Relaxed surfaces of Cu15Si4 (I-43d)

Miller indices refer to the conventional cell with roughly a = 9.7 Å. A slab's termination, or an adsorbate's site, needn't be the most stable one. Unless it was free, the lattice is the bulk crystal's, which may come from another functional.

A (111) slab with O added as an adsorbate (Cu90OSi24), relaxed in RPBE with the first 66 atoms held:
115
Lattice="13.9039 0 0 6.952 12.0412 0 0 0 22.31" pbc="T T F"
Cu 4.589 2.13 5.96
Cu 9.765 2.909 5.96
Cu 6.502 7.002 5.96
Cu 7.13 2.569 6.106
Cu 5.612 4.582 6.106
Cu 8.114 4.89 6.106
Cu 8.783 0.514 6.246
Cu 3.006 4.178 6.246
Cu 9.067 7.349 6.246
Si 6.296 0.299 6.387
Si 10.497 5.303 6.387
Si 4.063 6.439 6.387
Cu 15.503 6.182 6.679
Cu 11.506 7.565 6.679
Cu 14.702 10.335 6.679
Cu 13.068 5.544 6.858
Si 13.904 8.027 6.874
Cu 16.473 8.545 6.858
Cu 12.171 9.993 6.858
Cu 14.482 3.325 7.178
Cu 9.543 9.878 7.178
Cu 17.687 10.879 7.178
Cu 3.969 0.063 7.454
Cu 1.375 0.448 7.547
Cu 12.829 0.967 7.547
Cu 11.865 3.405 7.454
Cu 5.022 8.572 7.454
Cu 6.652 10.627 7.547
Si 10.462 1.301 7.75
Si 2.847 2.331 7.75
Si 7.547 8.41 7.75
Cu 5.386 2.051 8.249
Cu 9.435 3.639 8.249
Cu 6.035 6.351 8.249
Cu 7.821 1.505 8.314
Si 6.952 4.014 8.272
Cu 4.345 4.515 8.314
Cu 8.69 6.021 8.314
Cu 11.282 5.92 8.658
Cu 17.04 6.81 8.658
Cu 13.39 11.352 8.658
Cu 14.244 6.609 8.943
Cu 12.505 8.442 8.943
Cu 14.963 9.032 8.943
Cu 15.817 4.525 8.968
Cu 9.914 8.122 8.968
Cu 15.981 11.435 8.968
Si 13.291 4.368 9.274
Si 17.38 9.326 9.274
Si 11.041 10.388 9.274
Cu 14.758 2.298 9.523
Cu 8.515 10.153 9.523
Cu 18.439 11.632 9.523
Si 0 0 9.691
Cu 2.607 0.502 9.733
Cu 12.166 2.007 9.733
Cu 6.083 9.533 9.733
Cu 9.574 1.907 10.077
Cu 3.816 2.796 10.077
Cu 7.466 7.338 10.077
Cu 5.039 0.511 10.387
Cu 6.612 2.595 10.362
Cu 10.942 4.109 10.387
Cu 8.351 4.429 10.362
Cu 5.893 5.018 10.362
Cu 4.875 7.421 10.387
Si 7.559 0.348 10.838
Si 3.487 5.326 10.807
Si 9.808 6.38 10.821
Cu 12.294 6.212 10.94
Cu 16.266 7.564 10.904
Cu 13.117 10.304 10.911
Cu 14.714 5.463 11.097
Cu 11.243 8.609 11.102
Cu 15.713 10.035 11.069
Si 13.901 8.023 11.208
Cu 13.44 3.249 11.449
Cu 18.278 10.013 11.494
Cu 9.968 10.82 11.461
Cu 1.141 0.953 11.719
Cu 7.197 10.588 11.734
Cu 12.527 0.495 11.752
Cu 9.871 0.093 11.88
Cu 2.151 3.472 11.856
Cu 8.844 8.464 11.924
Si 3.605 1.411 12.304
Si 10.94 2.403 12.324
Si 6.359 8.265 12.325
Cu 8.491 2.162 12.36
Cu 4.612 3.635 12.362
Cu 7.787 6.24 12.368
Si 6.968 4.003 12.506
Cu 6.075 1.551 12.616
Cu 9.549 4.472 12.61
Cu 5.277 6.021 12.613
Cu 12.003 4.584 13.037
Cu 16.34 5.922 13.002
Cu 10.864 6.977 13.017
Cu 17.827 8.069 12.992
Cu 14.493 11.112 13
Cu 11.901 11.39 12.99
Cu 13.589 6.55 13.228
Cu 15.304 8.421 13.229
Cu 12.785 8.992 13.219
Si 14.423 4.325 13.493
Si 10.453 9.472 13.505
Si 16.769 10.215 13.532
Cu 13.03 2.291 13.722
Cu 9.476 11.804 13.723
Cu 19.451 10.117 13.753
Si 0.116 0.063 13.884
Cu 11.357 0.521 13.95
Cu 1.59 2.124 13.885
Cu 8.059 9.786 13.928
O 17.718 10.847 14.754

A (111) slab with O added as an adsorbate (Cu90OSi24), relaxed in RPBE with the first 66 atoms held:
115
Lattice="13.9039 0 0 6.952 12.0412 0 0 0 22.31" pbc="T T F"
Cu 4.589 2.13 5.96
Cu 9.765 2.909 5.96
Cu 6.502 7.002 5.96
Cu 7.13 2.569 6.106
Cu 5.612 4.582 6.106
Cu 8.114 4.89 6.106
Cu 8.783 0.514 6.246
Cu 3.006 4.178 6.246
Cu 9.067 7.349 6.246
Si 6.296 0.299 6.387
Si 10.497 5.303 6.387
Si 4.063 6.439 6.387
Cu 15.503 6.182 6.679
Cu 11.506 7.565 6.679
Cu 14.702 10.335 6.679
Cu 13.068 5.544 6.858
Si 13.904 8.027 6.874
Cu 16.473 8.545 6.858
Cu 12.171 9.993 6.858
Cu 14.482 3.325 7.178
Cu 9.543 9.878 7.178
Cu 17.687 10.879 7.178
Cu 3.969 0.063 7.454
Cu 1.375 0.448 7.547
Cu 12.829 0.967 7.547
Cu 11.865 3.405 7.454
Cu 5.022 8.572 7.454
Cu 6.652 10.627 7.547
Si 10.462 1.301 7.75
Si 2.847 2.331 7.75
Si 7.547 8.41 7.75
Cu 5.386 2.051 8.249
Cu 9.435 3.639 8.249
Cu 6.035 6.351 8.249
Cu 7.821 1.505 8.314
Si 6.952 4.014 8.272
Cu 4.345 4.515 8.314
Cu 8.69 6.021 8.314
Cu 11.282 5.92 8.658
Cu 17.04 6.81 8.658
Cu 13.39 11.352 8.658
Cu 14.244 6.609 8.943
Cu 12.505 8.442 8.943
Cu 14.963 9.032 8.943
Cu 15.817 4.525 8.968
Cu 9.914 8.122 8.968
Cu 15.981 11.435 8.968
Si 13.291 4.368 9.274
Si 17.38 9.326 9.274
Si 11.041 10.388 9.274
Cu 14.758 2.298 9.523
Cu 8.515 10.153 9.523
Cu 18.439 11.632 9.523
Si 0 0 9.691
Cu 2.607 0.502 9.733
Cu 12.166 2.007 9.733
Cu 6.083 9.533 9.733
Cu 9.574 1.907 10.077
Cu 3.816 2.796 10.077
Cu 7.466 7.338 10.077
Cu 5.039 0.511 10.387
Cu 6.612 2.595 10.362
Cu 10.942 4.109 10.387
Cu 8.351 4.429 10.362
Cu 5.893 5.018 10.362
Cu 4.875 7.421 10.387
Si 7.557 0.352 10.797
Si 3.481 5.305 10.807
Si 9.823 6.384 10.822
Cu 12.319 6.21 10.94
Cu 16.274 7.547 10.942
Cu 13.09 10.317 10.949
Cu 14.741 5.415 11.079
Cu 11.239 8.588 11.134
Cu 15.711 10.023 11.087
Si 13.899 8.044 11.213
Cu 18.268 10.017 11.448
Cu 13.452 3.219 11.459
Cu 10.011 10.827 11.457
Cu 12.505 0.515 11.728
Cu 1.144 0.926 11.744
Cu 7.172 10.609 11.702
Cu 9.831 0.122 11.872
Cu 2.153 3.427 11.91
Cu 8.833 8.507 11.893
Si 3.576 1.396 12.322
Si 10.891 2.396 12.304
Si 6.373 8.249 12.346
Cu 8.451 2.16 12.364
Cu 4.618 3.621 12.363
Cu 7.803 6.244 12.355
Si 6.962 4.016 12.507
Cu 6.053 1.53 12.61
Cu 9.535 4.448 12.621
Cu 5.269 6.025 12.613
Cu 12.016 4.568 13.013
Cu 16.364 5.901 13
Cu 10.772 6.843 13.001
Cu 17.844 8.096 13.034
Cu 14.498 11.184 13.002
Cu 11.861 11.395 13.031
Cu 13.713 6.543 13.172
Cu 15.341 8.516 13.22
Cu 12.85 9.011 13.233
Si 14.393 4.296 13.511
Si 16.867 10.323 13.502
Si 10.288 9.552 13.581
Cu 12.892 2.244 13.718
Cu 19.345 10.098 13.713
Cu 9.38 11.8 13.764
Si 13.872 0.015 13.916
Cu 11.309 0.271 13.903
Cu 1.445 2.095 13.93
Cu 7.913 9.773 13.909
O 11.156 8.369 14.362

A (111) slab with O added as an adsorbate (Cu90OSi24), relaxed in RPBE with the first 66 atoms held:
115
Lattice="13.9039 0 0 6.952 12.0412 0 0 0 22.31" pbc="T T F"
Cu 4.589 2.13 5.96
Cu 9.765 2.909 5.96
Cu 6.502 7.002 5.96
Cu 7.13 2.569 6.106
Cu 5.612 4.582 6.106
Cu 8.114 4.89 6.106
Cu 8.783 0.514 6.246
Cu 3.006 4.178 6.246
Cu 9.067 7.349 6.246
Si 6.296 0.299 6.387
Si 10.497 5.303 6.387
Si 4.063 6.439 6.387
Cu 15.503 6.182 6.679
Cu 11.506 7.565 6.679
Cu 14.702 10.335 6.679
Cu 13.068 5.544 6.858
Si 13.904 8.027 6.874
Cu 16.473 8.545 6.858
Cu 12.171 9.993 6.858
Cu 14.482 3.325 7.178
Cu 9.543 9.878 7.178
Cu 17.687 10.879 7.178
Cu 3.969 0.063 7.454
Cu 1.375 0.448 7.547
Cu 12.829 0.967 7.547
Cu 11.865 3.405 7.454
Cu 5.022 8.572 7.454
Cu 6.652 10.627 7.547
Si 10.462 1.301 7.75
Si 2.847 2.331 7.75
Si 7.547 8.41 7.75
Cu 5.386 2.051 8.249
Cu 9.435 3.639 8.249
Cu 6.035 6.351 8.249
Cu 7.821 1.505 8.314
Si 6.952 4.014 8.272
Cu 4.345 4.515 8.314
Cu 8.69 6.021 8.314
Cu 11.282 5.92 8.658
Cu 17.04 6.81 8.658
Cu 13.39 11.352 8.658
Cu 14.244 6.609 8.943
Cu 12.505 8.442 8.943
Cu 14.963 9.032 8.943
Cu 15.817 4.525 8.968
Cu 9.914 8.122 8.968
Cu 15.981 11.435 8.968
Si 13.291 4.368 9.274
Si 17.38 9.326 9.274
Si 11.041 10.388 9.274
Cu 14.758 2.298 9.523
Cu 8.515 10.153 9.523
Cu 18.439 11.632 9.523
Si 0 0 9.691
Cu 2.607 0.502 9.733
Cu 12.166 2.007 9.733
Cu 6.083 9.533 9.733
Cu 9.574 1.907 10.077
Cu 3.816 2.796 10.077
Cu 7.466 7.338 10.077
Cu 5.039 0.511 10.387
Cu 6.612 2.595 10.362
Cu 10.942 4.109 10.387
Cu 8.351 4.429 10.362
Cu 5.893 5.018 10.362
Cu 4.875 7.421 10.387
Si 7.568 0.355 10.815
Si 3.479 5.318 10.811
Si 9.806 6.376 10.817
Cu 12.299 6.201 10.937
Cu 16.291 7.585 10.911
Cu 13.085 10.296 10.903
Cu 14.731 5.468 11.099
Cu 11.236 8.589 11.098
Cu 15.687 10.064 11.119
Si 13.902 8.013 11.192
Cu 13.445 3.258 11.446
Cu 18.247 10.004 11.482
Cu 9.999 10.817 11.455
Cu 1.119 0.97 11.719
Cu 7.263 10.592 11.709
Cu 12.507 0.459 11.783
Cu 9.93 0.114 11.864
Cu 2.156 3.468 11.885
Cu 8.848 8.452 11.921
Si 3.589 1.408 12.303
Cu 8.486 2.147 12.349
Si 10.936 2.409 12.266
Si 6.368 8.222 12.29
Cu 4.62 3.622 12.354
Cu 7.779 6.218 12.359
Si 6.965 3.988 12.509
Cu 6.068 1.535 12.616
Cu 9.54 4.461 12.612
Cu 5.249 6.018 12.606
Cu 11.992 4.587 13.03
Cu 16.343 5.943 13.005
Cu 10.862 6.971 13.019
Cu 14.413 11.17 12.962
Cu 11.864 11.401 13.035
Cu 17.853 8.09 13.084
Cu 13.587 6.545 13.223
Cu 15.291 8.428 13.2
Cu 12.773 8.992 13.206
Si 14.411 4.317 13.496
Si 10.448 9.467 13.513
Si 16.791 10.19 13.547
Cu 19.491 10.087 13.62
Cu 12.949 2.274 13.689
Cu 9.421 11.799 13.707
Si 0.069 0.034 13.888
Cu 1.51 2.11 13.9
Cu 8.065 9.75 13.933
Cu 11.506 0.318 14.127
O 17.059 11.202 14.805

A (111) slab with H2O added as an adsorbate (Cu90H2OSi24), relaxed in r2SCAN with the first 64 atoms held:
117
Lattice="13.5942 0 0 6.7971 11.7729 0 0 0 22.1255" pbc="T T F"
Si 0 0 5.871
Cu 2.512 0.268 5.922
Cu 12.106 2.042 5.922
Cu 5.773 9.463 5.922
Cu 14.52 2.187 6.108
Cu 8.228 9.878 6.108
Cu 18.035 11.481 6.108
Si 13.087 4.227 6.265
Si 16.984 9.221 6.265
Si 10.711 10.098 6.265
Cu 13.892 6.432 6.604
Cu 12.218 8.299 6.604
Cu 14.672 8.815 6.604
Cu 15.465 4.493 6.699
Cu 9.753 7.906 6.699
Cu 15.565 11.146 6.699
Cu 11.137 5.782 6.81
Cu 16.612 6.754 6.81
Cu 13.033 11.01 6.81
Cu 7.675 1.494 7.195
Cu 4.253 4.379 7.195
Cu 8.462 5.9 7.195
Si 6.797 3.924 7.259
Cu 5.324 2.116 7.446
Cu 9.1 3.553 7.446
Cu 5.967 6.104 7.446
Si 10.105 1.353 7.455
Si 2.916 2.345 7.455
Si 7.37 8.075 7.455
Cu 3.967 0.114 7.902
Cu 11.512 3.378 7.902
Cu 4.912 8.281 7.902
Cu 1.361 0.456 8.034
Cu 12.518 0.951 8.034
Cu 6.511 10.366 8.034
Cu 14.096 3.242 8.256
Cu 9.354 9.717 8.256
Cu 17.333 10.586 8.256
Cu 12.745 5.396 8.595
Si 13.594 7.849 8.636
Cu 16.143 8.339 8.595
Cu 11.895 9.811 8.595
Cu 15.123 5.995 8.796
Cu 11.224 7.452 8.796
Cu 14.436 10.099 8.796
Si 6.197 0.346 9.044
Si 10.196 5.194 9.044
Si 3.999 6.233 9.044
Cu 8.667 0.501 9.351
Cu 7.137 2.54 9.364
Cu 2.897 4.017 9.351
Cu 5.429 4.322 9.364
Cu 7.826 4.911 9.364
Cu 8.827 7.256 9.351
Cu 4.24 1.869 9.643
Cu 9.856 2.738 9.643
Cu 6.296 7.167 9.643
Si 0 0 10.024
Cu 11.045 0.491 9.982
Cu 1.699 1.962 9.982
Cu 7.647 9.32 9.982
Cu 12.753 2.251 10.183
Cu 18.863 9.919 10.183
Cu 9.167 11.376 10.183
Si 14.199 4.222 10.498
Si 10.147 9.139 10.504
Si 16.436 10.193 10.509
Cu 13.328 6.45 10.722
Cu 14.937 8.33 10.723
Cu 12.51 8.778 10.726
Cu 11.715 4.444 10.795
Cu 17.481 7.932 10.798
Cu 11.583 11.169 10.792
Cu 16.175 5.755 11.01
Cu 10.469 6.655 11.025
Cu 14.125 11.139 11.025
Cu 5.979 1.52 11.283
Cu 9.281 4.392 11.309
Cu 5.123 5.838 11.289
Cu 8.357 1.973 11.425
Si 6.805 3.927 11.438
Cu 7.704 6.236 11.432
Cu 4.375 3.519 11.508
Si 3.358 1.275 11.91
Si 10.823 2.278 11.924
Si 6.216 8.233 11.916
Cu 12.253 0.42 12.111
Cu 1.036 0.96 12.112
Cu 7.111 10.402 12.11
Cu 9.742 0.083 12.282
Cu 1.999 3.314 12.252
Cu 8.657 8.393 12.268
Cu 13.035 3.222 12.489
Cu 17.895 9.685 12.494
Cu 9.854 10.658 12.489
Cu 14.41 5.412 12.771
Si 13.598 7.845 12.771
Cu 11.069 8.366 12.774
Cu 15.313 9.779 12.778
Cu 12.03 6.061 12.902
Cu 15.932 7.397 12.897
Cu 12.839 10.084 12.913
Si 3.314 5.185 13.239
Si 7.465 0.286 13.28
Cu 5.062 0.476 13.271
Cu 10.637 4.133 13.32
Si 9.612 6.327 13.279
Cu 4.709 7.154 13.321
Cu 6.643 2.512 13.455
Cu 8.106 4.499 13.51
Cu 5.658 4.787 13.474
Cu 9.111 2.141 13.664
Cu 4.003 2.787 13.75
Cu 7.194 6.835 13.667
O 3.959 2.54 15.82
H 4.693 1.961 16.062
H 4.161 3.396 16.215

A (111) slab with H2O added as an adsorbate (Cu90H2OSi24), relaxed in r2SCAN with the first 64 atoms held:
117
Lattice="13.5942 0 0 6.7971 11.7729 0 0 0 22.1255" pbc="T T F"
Si 0 0 5.871
Cu 2.512 0.268 5.922
Cu 12.106 2.042 5.922
Cu 5.773 9.463 5.922
Cu 14.52 2.187 6.108
Cu 8.228 9.878 6.108
Cu 18.035 11.481 6.108
Si 13.087 4.227 6.265
Si 16.984 9.221 6.265
Si 10.711 10.098 6.265
Cu 13.892 6.432 6.604
Cu 12.218 8.299 6.604
Cu 14.672 8.815 6.604
Cu 15.465 4.493 6.699
Cu 9.753 7.906 6.699
Cu 15.565 11.146 6.699
Cu 11.137 5.782 6.81
Cu 16.612 6.754 6.81
Cu 13.033 11.01 6.81
Cu 7.675 1.494 7.195
Cu 4.253 4.379 7.195
Cu 8.462 5.9 7.195
Si 6.797 3.924 7.259
Cu 5.324 2.116 7.446
Cu 9.1 3.553 7.446
Cu 5.967 6.104 7.446
Si 10.105 1.353 7.455
Si 2.916 2.345 7.455
Si 7.37 8.075 7.455
Cu 3.967 0.114 7.902
Cu 11.512 3.378 7.902
Cu 4.912 8.281 7.902
Cu 1.361 0.456 8.034
Cu 12.518 0.951 8.034
Cu 6.511 10.366 8.034
Cu 14.096 3.242 8.256
Cu 9.354 9.717 8.256
Cu 17.333 10.586 8.256
Cu 12.745 5.396 8.595
Si 13.594 7.849 8.636
Cu 16.143 8.339 8.595
Cu 11.895 9.811 8.595
Cu 15.123 5.995 8.796
Cu 11.224 7.452 8.796
Cu 14.436 10.099 8.796
Si 6.197 0.346 9.044
Si 10.196 5.194 9.044
Si 3.999 6.233 9.044
Cu 8.667 0.501 9.351
Cu 7.137 2.54 9.364
Cu 2.897 4.017 9.351
Cu 5.429 4.322 9.364
Cu 7.826 4.911 9.364
Cu 8.827 7.256 9.351
Cu 4.24 1.869 9.643
Cu 9.856 2.738 9.643
Cu 6.296 7.167 9.643
Si 0 0 10.024
Cu 11.045 0.491 9.982
Cu 1.699 1.962 9.982
Cu 7.647 9.32 9.982
Cu 12.753 2.251 10.183
Cu 18.863 9.919 10.183
Cu 9.167 11.376 10.183
Si 14.195 4.225 10.493
Si 10.145 9.139 10.507
Si 16.435 10.193 10.508
Cu 13.329 6.451 10.724
Cu 14.936 8.33 10.724
Cu 12.508 8.777 10.727
Cu 11.718 4.445 10.798
Cu 17.481 7.93 10.797
Cu 11.581 11.168 10.789
Cu 16.179 5.749 11.013
Cu 10.47 6.658 11.026
Cu 14.124 11.139 11.024
Cu 5.978 1.516 11.285
Cu 9.285 4.396 11.305
Cu 5.13 5.836 11.292
Cu 8.354 1.977 11.425
Si 6.806 3.929 11.44
Cu 7.708 6.24 11.43
Cu 4.38 3.512 11.516
Si 3.356 1.274 11.904
Si 10.823 2.278 11.924
Si 6.216 8.237 11.915
Cu 12.253 0.42 12.113
Cu 1.036 0.963 12.116
Cu 7.115 10.405 12.114
Cu 1.995 3.315 12.24
Cu 9.74 0.085 12.279
Cu 8.656 8.397 12.276
Cu 13.037 3.216 12.492
Cu 17.891 9.686 12.492
Cu 9.855 10.663 12.494
Cu 14.407 5.408 12.775
Si 13.595 7.848 12.772
Cu 11.068 8.37 12.778
Cu 15.308 9.78 12.777
Cu 12.028 6.063 12.906
Cu 15.927 7.395 12.897
Cu 12.834 10.091 12.911
Si 3.312 5.182 13.247
Si 7.463 0.29 13.275
Cu 5.056 0.485 13.28
Cu 10.637 4.133 13.32
Si 9.612 6.326 13.279
Cu 4.703 7.156 13.313
Cu 6.624 2.513 13.464
Cu 8.102 4.497 13.498
Cu 5.646 4.778 13.486
Cu 9.105 2.141 13.662
Cu 7.187 6.83 13.662
Cu 4.001 2.811 13.764
H 2.821 1.33 15.477
O 3.154 2.23 15.589
H 2.372 2.778 15.725

A (111) slab with H2O added as an adsorbate (Cu90H2OSi24), relaxed in r2SCAN with the first 66 atoms held:
117
Lattice="13.5942 0 0 6.7971 11.7729 0 0 0 22.1255" pbc="T T F"
Cu 9.112 2.109 5.974
Cu 4.067 2.827 5.974
Cu 7.212 6.837 5.974
Cu 6.627 2.513 6.122
Cu 8.104 4.482 6.122
Cu 5.66 4.777 6.122
Cu 5.013 0.494 6.257
Cu 10.66 4.094 6.257
Cu 4.719 7.184 6.257
Si 7.451 0.291 6.358
Si 3.323 5.174 6.358
Si 9.617 6.308 6.358
Cu 12.03 6.032 6.687
Cu 15.949 7.402 6.687
Cu 12.803 10.111 6.687
Si 13.594 7.849 6.832
Cu 14.411 5.425 6.851
Cu 11.086 8.353 6.851
Cu 15.285 9.768 6.851
Cu 13.043 3.258 7.162
Cu 17.846 9.666 7.162
Cu 9.894 10.621 7.162
Cu 9.709 0.068 7.421
Cu 2.001 3.331 7.421
Cu 8.681 8.374 7.421
Cu 12.242 0.396 7.526
Cu 1.019 0.973 7.526
Cu 7.13 10.404 7.526
Si 3.351 1.262 7.707
Si 10.826 2.271 7.707
Si 6.214 8.24 7.707
Cu 8.328 2 8.194
Cu 4.365 3.561 8.194
Si 6.797 3.924 8.215
Cu 7.698 6.212 8.194
Cu 5.947 1.472 8.256
Cu 9.346 4.415 8.256
Cu 5.098 5.886 8.256
Cu 16.151 5.793 8.595
Cu 10.536 6.662 8.595
Cu 14.096 11.091 8.595
Cu 11.724 4.425 8.887
Cu 13.254 6.465 8.874
Cu 17.494 7.941 8.887
Cu 14.963 8.246 8.874
Cu 12.566 8.835 8.874
Cu 11.564 11.18 8.887
Si 14.194 4.271 9.194
Si 10.196 9.118 9.194
Si 16.393 10.157 9.194
Cu 12.753 2.251 9.442
Cu 18.863 9.919 9.442
Cu 9.167 11.376 9.442
Si 0 0 9.602
Cu 11.045 0.491 9.643
Cu 1.699 1.962 9.643
Cu 7.647 9.32 9.643
Cu 4.24 1.869 9.982
Cu 9.856 2.738 9.982
Cu 6.296 7.167 9.982
Cu 8.667 0.501 10.275
Cu 7.137 2.54 10.261
Cu 2.897 4.017 10.275
Cu 5.429 4.322 10.261
Cu 7.826 4.911 10.261
Cu 8.827 7.256 10.275
Si 6.198 0.347 10.699
Si 10.197 5.191 10.7
Si 4 6.236 10.698
Cu 15.15 6.054 10.812
Cu 11.264 7.398 10.812
Cu 14.378 10.093 10.815
Cu 12.782 5.322 10.968
Si 13.595 7.847 11.048
Cu 16.188 8.403 10.965
Cu 11.823 9.813 10.967
Cu 14.053 3.17 11.327
Cu 9.328 9.79 11.318
Cu 17.396 10.587 11.314
Cu 1.351 0.452 11.586
Cu 12.513 0.945 11.577
Cu 3.968 0.13 11.741
Cu 11.499 3.367 11.748
Cu 4.935 8.293 11.747
Cu 6.48 10.345 11.652
Si 7.391 8.081 12.12
Si 10.105 1.345 12.174
Cu 5.316 2.139 12.193
Si 2.918 2.353 12.164
Cu 9.088 3.536 12.197
Cu 5.989 6.111 12.195
Cu 7.668 1.493 12.435
Si 6.797 3.931 12.382
Cu 4.258 4.396 12.442
Cu 8.468 5.896 12.438
Cu 11.234 5.815 12.834
Cu 16.544 6.825 12.832
Cu 13.017 10.911 12.835
Cu 15.451 4.498 12.853
Cu 9.765 7.921 12.853
Cu 15.574 11.137 12.861
Cu 13.863 6.42 13.016
Cu 12.223 8.328 13.018
Cu 14.688 8.798 13.015
Si 13.101 4.211 13.349
Si 16.978 9.241 13.33
Si 10.702 10.096 13.349
Cu 14.533 2.199 13.512
Cu 8.249 9.879 13.489
Cu 18.059 11.444 13.485
Si 0.012 0.003 13.743
Cu 2.503 0.273 13.704
Cu 12.124 2.013 13.702
Cu 5.808 9.421 13.834
H 6.617 7.379 15.162
H 5.15 7.621 15.537
O 6.002 8.066 15.453

A (111) slab with NH3 added as an adsorbate (Cu90H3NSi24), relaxed in r2SCAN with the first 64 atoms held:
118
Lattice="13.5942 0 0 6.7971 11.7729 0 0 0 22.1255" pbc="T T F"
Si 0 0 5.871
Cu 2.512 0.268 5.922
Cu 12.106 2.042 5.922
Cu 5.773 9.463 5.922
Cu 14.52 2.187 6.108
Cu 8.228 9.878 6.108
Cu 18.035 11.481 6.108
Si 13.087 4.227 6.265
Si 16.984 9.221 6.265
Si 10.711 10.098 6.265
Cu 13.892 6.432 6.604
Cu 12.218 8.299 6.604
Cu 14.672 8.815 6.604
Cu 15.465 4.493 6.699
Cu 9.753 7.906 6.699
Cu 15.565 11.146 6.699
Cu 11.137 5.782 6.81
Cu 16.612 6.754 6.81
Cu 13.033 11.01 6.81
Cu 7.675 1.494 7.195
Cu 4.253 4.379 7.195
Cu 8.462 5.9 7.195
Si 6.797 3.924 7.259
Cu 5.324 2.116 7.446
Cu 9.1 3.553 7.446
Cu 5.967 6.104 7.446
Si 10.105 1.353 7.455
Si 2.916 2.345 7.455
Si 7.37 8.075 7.455
Cu 3.967 0.114 7.902
Cu 11.512 3.378 7.902
Cu 4.912 8.281 7.902
Cu 1.361 0.456 8.034
Cu 12.518 0.951 8.034
Cu 6.511 10.366 8.034
Cu 14.096 3.242 8.256
Cu 9.354 9.717 8.256
Cu 17.333 10.586 8.256
Cu 12.745 5.396 8.595
Si 13.594 7.849 8.636
Cu 16.143 8.339 8.595
Cu 11.895 9.811 8.595
Cu 15.123 5.995 8.796
Cu 11.224 7.452 8.796
Cu 14.436 10.099 8.796
Si 6.197 0.346 9.044
Si 10.196 5.194 9.044
Si 3.999 6.233 9.044
Cu 8.667 0.501 9.351
Cu 7.137 2.54 9.364
Cu 2.897 4.017 9.351
Cu 5.429 4.322 9.364
Cu 7.826 4.911 9.364
Cu 8.827 7.256 9.351
Cu 4.24 1.869 9.643
Cu 9.856 2.738 9.643
Cu 6.296 7.167 9.643
Si 0 0 10.024
Cu 11.045 0.491 9.982
Cu 1.699 1.962 9.982
Cu 7.647 9.32 9.982
Cu 12.753 2.251 10.183
Cu 18.863 9.919 10.183
Cu 9.167 11.376 10.183
Si 14.198 4.223 10.496
Si 10.147 9.14 10.505
Si 16.436 10.194 10.509
Cu 13.329 6.451 10.722
Cu 14.937 8.331 10.723
Cu 12.51 8.777 10.727
Cu 11.716 4.445 10.797
Cu 17.483 7.932 10.798
Cu 11.582 11.168 10.788
Cu 16.172 5.758 11.007
Cu 10.47 6.656 11.026
Cu 14.125 11.138 11.025
Cu 5.981 1.516 11.284
Cu 9.282 4.394 11.308
Cu 5.12 5.834 11.287
Cu 8.358 1.973 11.422
Si 6.806 3.928 11.436
Cu 7.704 6.238 11.431
Cu 4.385 3.505 11.537
Si 3.356 1.28 11.904
Si 10.823 2.279 11.925
Si 6.217 8.236 11.915
Cu 12.253 0.42 12.113
Cu 1.036 0.963 12.114
Cu 7.114 10.405 12.113
Cu 1.998 3.315 12.248
Cu 9.742 0.084 12.283
Cu 8.658 8.397 12.27
Cu 13.037 3.222 12.491
Cu 17.892 9.685 12.494
Cu 9.858 10.662 12.491
Cu 14.41 5.411 12.772
Si 13.598 7.848 12.771
Cu 11.069 8.369 12.777
Cu 15.31 9.78 12.779
Cu 12.032 6.063 12.904
Cu 15.932 7.399 12.896
Cu 12.836 10.088 12.915
Si 3.317 5.185 13.229
Si 7.462 0.289 13.277
Cu 5.057 0.479 13.271
Cu 10.639 4.135 13.319
Si 9.614 6.33 13.28
Cu 4.709 7.155 13.319
Cu 6.64 2.517 13.45
Cu 8.108 4.502 13.508
Cu 5.658 4.788 13.477
Cu 9.108 2.144 13.662
Cu 7.195 6.837 13.667
Cu 3.987 2.795 13.792
N 3.686 2.373 15.748
H 2.986 1.648 15.859
H 4.536 2.049 16.197
H 3.364 3.194 16.25
